Relaxed crystal structures

CsH2AsO4 (Fdd2), relaxed in PBE:
{"group": "Fdd2", "cell": {"a": 11.412, "b": 11.805, "c": 8.012}, "sites": [["Cs", "8a", 0, 0, 0], ["H", "16b", 0.0734, 0.2071, 0.6356], ["As", "8a", 0, 0, 0.5208], ["O", "16b", 0.0247, 0.3817, 0.1325], ["O", "16b", 0.1185, 0.0248, 0.3846]]}

H2O (Cmc21), relaxed in PBE:
{"group": "Cmc2_1", "cell": {"a": 4.422, "b": 7.69, "c": 7.226}, "sites": [["O", "4a", 0, 0.6664, 0.0625], ["O", "4a", 0.5, 0.8338, -0.062], ["H", "4a", 0, 0.6645, 0.201], ["H", "4a", 0, 0.542, 0.0216], ["H", "8b", 0.6808, 0.7693, -0.0148]]}

H2Si2O3 (I213), relaxed in PBE:
{"group": "I2_13", "cell": {"a": 8.62}, "sites": [["Si", "8a", 0.1571, 0.1571, 0.1571], ["H", "8a", 0.2562, 0.2562, 0.2562], ["O", "12b", 0.107, 0, 0.25]]}

HB2O2 (I-42d), relaxed in PBE:
{"group": "I-42d", "cell": {"a": 8.915, "c": 16.44}, "sites": [["B", "8c", 0, 0, 0.0524], ["B", "8d", 0.0782, 0.25, 0.125], ["H", "8d", 0.213, 0.25, 0.125], ["O", "16e", 0, 0.1312, 0.0954]]}

AlO(OH) (Pnma), relaxed in PBE:
{"group": "Pbnm", "cell": {"a": 4.44, "b": 9.517, "c": 2.873}, "sites": [["Al", "4c", 0.0502, 0.856, 0.25], ["O", "4c", 0.7039, 0.1972, 0.25], ["O", "4c", 0.1937, 0.0554, 0.25], ["H", "4c", 0.4075, 0.0913, 0.25]]}

Si2H(OH) (Cm), relaxed in PBE:
{"group": "Cm", "cell": {"a": 6.737, "b": 3.907, "c": 6.564, "beta": 91.33}, "sites": [["Si", "2a", 0, 0, 0], ["Si", "2a", 0.3353, 0, 0.1123], ["O", "2a", 0.3215, 0, 0.3685], ["H", "2a", 0.4483, 0, 0.442], ["H", "2a", 0.0002, 0, 0.7709]]}
